Relaxed structures: Ge/Si0.59375Ge0.40625 on Si0.78125Ge0.21875(001)

Each layer is strained to the substrate's lattice, and an alloy is one quasirandom cell.

A superlattice of the two layers (Ge66Si30), relaxed in r2SCAN:
96
Lattice="7.7499 0 0 0 7.7499 0 0 0 33.9383" pbc="T T T"
Ge 3.873 0.02 0.715
Ge 0.002 3.877 0.69
Ge 3.873 3.856 0.713
Ge 0.003 7.749 0.682
Ge 5.821 0.004 2.145
Ge 5.818 3.871 2.149
Ge 1.932 3.877 2.155
Ge 1.929 7.748 2.151
Ge 1.933 1.937 3.597
Ge 5.817 1.937 3.598
Ge 1.935 5.814 3.599
Ge 5.815 5.814 3.592
Ge 0.001 1.938 5.048
Ge 3.875 1.938 5.042
Ge 3.876 5.812 5.042
Ge 7.749 5.812 5.045
Ge 3.876 0 6.49
Ge -0.001 3.876 6.493
Ge 3.876 3.875 6.49
Ge -0.001 7.749 6.493
Ge 1.938 0 7.938
Ge 5.812 0 7.939
Ge 1.938 3.875 7.938
Ge 5.812 3.875 7.939
Ge 1.937 1.937 9.385
Ge 5.813 1.937 9.385
Ge 1.937 5.813 9.386
Ge 5.813 5.813 9.385
Ge -0.001 1.936 10.833
Ge 3.876 1.937 10.831
Ge 0 5.814 10.833
Ge 3.875 5.813 10.832
Ge 0 0 12.284
Ge 3.875 0 12.278
Ge 0 3.875 12.279
Ge 3.875 3.874 12.276
Ge 1.942 0.001 13.728
Ge 1.939 3.873 13.723
Ge 5.811 3.875 13.724
Ge 5.808 7.749 13.729
Ge 1.946 1.94 15.174
Ge 5.804 1.94 15.174
Ge 1.94 5.809 15.169
Ge 5.81 5.809 15.176
Ge 7.749 1.938 16.604
Ge 3.876 1.958 16.637
Ge 0.004 5.812 16.61
Ge 3.871 5.788 16.626
Si 3.873 3.879 18.048
Ge 0.001 0.003 18.057
Ge 0.002 3.873 18.053
Ge 3.875 7.743 18.066
Si 1.966 3.872 19.42
Si 5.785 3.896 19.408
Si 5.817 7.73 19.449
Si 1.934 0.004 19.453
Si 1.945 1.947 20.788
Ge 5.804 1.952 20.808
Si 1.92 5.804 20.766
Si 5.83 5.798 20.784
Si 0.011 5.778 22.132
Si 3.839 1.943 22.181
Si 0.034 1.97 22.158
Ge 3.864 5.808 22.164
Si 3.858 0.026 23.526
Si 0.04 3.882 23.524
Si 3.837 3.85 23.547
Ge 0.015 7.741 23.502
Ge 5.785 0.004 24.908
Si 1.935 3.874 24.933
Ge 5.816 3.871 24.878
Ge 1.963 0 24.963
Ge 5.834 1.947 26.344
Si 1.918 1.97 26.323
Si 1.97 5.779 26.316
Ge 5.776 5.802 26.337
Si 0.032 1.944 27.709
Ge 3.843 1.973 27.739
Ge 0.034 5.808 27.7
Si 3.839 5.777 27.732
Ge 0.018 0.027 29.121
Ge 0.012 3.85 29.131
Si 3.862 3.903 29.143
Ge 3.858 7.719 29.13
Si 1.933 0.004 30.543
Si 1.958 3.873 30.525
Si 5.792 3.896 30.485
Si 5.817 7.731 30.495
Si 5.842 5.811 31.846
Si 1.946 1.942 31.888
Ge 5.804 1.94 31.872
Si 1.909 5.81 31.864
Si 0.021 1.943 33.237
Ge 3.878 5.815 33.219
Si 7.747 5.807 33.223
Si 3.853 1.937 33.255
